Relaxed surfaces of SrMg8Al4 (I4/mmm)

Miller indices refer to the conventional cell with roughly a = 10.1 Å, c = 5.7 Å. A slab's termination, or an adsorbate's site, needn't be the most stable one. Unless it was free, the lattice is the bulk crystal's, which may come from another functional.

A (321) slab (40 Al, 80 Mg and 10 Sr atoms), relaxed in r2SCAN:
130
Lattice="15.252 0 0 2.3053 14.987 0 0 0 27.8728" pbc="T T F"
Al 3.927 3.421 7.942
Al 4.715 10.949 8.108
Mg 8.889 13.988 8.359
Mg 16.344 14.15 8.418
Mg 3.934 8.277 8.464
Mg 11.65 8.289 8.516
Mg 6.243 2.051 8.655
Mg 13.603 2.123 8.726
Mg 10.948 0.389 8.945
Al 2.823 5.635 8.908
Sr 6.588 5.612 8.888
Sr 14.216 5.752 8.926
Mg 1.916 10.869 8.85
Mg 9.55 10.854 8.874
Mg 3.278 0.705 8.963
Al 10.383 5.734 8.972
Al 3.848 13.213 8.977
Mg 1.383 3.109 9.142
Mg 6.809 9.288 9.066
Mg 14.466 9.3 9.057
Al 11.547 12.967 9.058
Mg 9.234 3.107 9.174
Mg 6.702 12.399 9.674
Mg 14.349 12.374 9.737
Al 8.242 0.514 10.137
Al 1.617 8.007 10.106
Al 9.268 8.079 10.055
Al 0.504 0.561 10.258
Mg 11.876 3.803 10.719
Mg 4.29 3.711 10.77
Mg 17.193 12.899 11.148
Mg 5.315 0.381 11.219
Mg 4.073 6.819 11.225
Mg 9.562 12.866 11.155
Mg 12.896 0.398 11.283
Al 7.152 2.827 11.346
Al 14.693 2.939 11.324
Mg 11.669 6.83 11.285
Mg 1.265 5.331 11.503
Mg 8.889 5.304 11.518
Sr 4.385 10.34 11.545
Al 8.18 10.328 11.492
Sr 12.019 10.328 11.501
Al 15.787 10.36 11.48
Mg 4.793 13.925 11.612
Mg 12.418 13.855 11.649
Mg 6.929 7.782 11.77
Mg 14.549 7.81 11.824
Mg 2.287 2.013 12.142
Mg 9.976 1.977 12.121
Al 6.07 5.167 12.642
Al 13.669 5.201 12.7
Al 7.168 12.685 12.711
Al 14.812 12.681 12.752
Mg 2.111 8.327 13.181
Mg 9.726 8.368 13.211
Mg 5.169 2.539 13.502
Mg 12.777 2.556 13.521
Mg 3.209 5.004 13.739
Mg 10.816 5.047 13.78
Mg 1.915 11.416 13.84
Mg 9.526 11.434 13.84
Sr 0 0 13.936
Sr 7.626 0 13.936
Al 11.441 0.005 13.933
Al 4.977 7.48 13.924
Al 12.58 7.507 13.949
Al 6.116 14.982 13.94
Mg 8.031 3.553 14.032
Mg 15.642 3.571 14.032
Mg 6.741 9.94 14.093
Mg 14.348 9.983 14.134
Mg 4.78 12.431 14.352
Mg 12.388 12.448 14.371
Mg 7.832 6.619 14.662
Mg 15.447 6.66 14.692
Al 2.746 2.306 15.121
Al 10.389 2.302 15.162
Al 3.889 9.786 15.172
Al 11.488 9.82 15.231
Mg 15.27 12.974 15.731
Mg 7.582 13.01 15.751
Mg 3.009 7.177 16.048
Mg 10.629 7.205 16.103
Mg 5.14 1.132 16.224
Mg 12.764 1.062 16.261
Sr 13.172 4.647 16.327
Al 1.77 4.627 16.393
Sr 5.538 4.659 16.371
Al 9.377 4.659 16.38
Mg 8.668 9.683 16.354
Mg 16.293 9.656 16.37
Al 2.864 12.048 16.549
Al 10.405 12.16 16.526
Mg 5.889 8.157 16.588
Mg 13.484 8.168 16.647
Mg 4.662 14.589 16.59
Mg 0.365 2.088 16.725
Mg 7.995 2.121 16.718
Mg 12.243 14.606 16.653
Mg 13.267 11.276 17.102
Mg 5.681 11.184 17.153
Al 17.053 14.426 17.615
Al 9.316 14.473 17.735
Al 8.29 6.908 17.817
Al 15.941 6.98 17.767
Mg 3.208 2.613 18.135
Mg 10.855 2.588 18.198
Mg 8.323 11.88 18.699
Mg 16.174 11.878 18.73
Al 6.011 2.02 18.814
Mg 3.091 5.687 18.816
Mg 10.748 5.699 18.807
Al 13.709 1.774 18.896
Sr 3.342 9.235 18.947
Al 7.174 9.253 18.901
Mg 14.28 14.282 18.91
Mg 6.61 14.598 18.928
Mg 8.007 4.133 18.999
Mg 15.641 4.118 19.023
Sr 10.969 9.375 18.985
Al 14.734 9.352 18.964
Mg 3.954 12.864 19.147
Mg 11.314 12.936 19.218
Mg 5.907 6.698 19.357
Mg 13.623 6.71 19.409
Mg 1.213 0.837 19.455
Mg 8.668 0.999 19.514
Al 12.843 4.038 19.765
Al 13.631 11.566 19.931
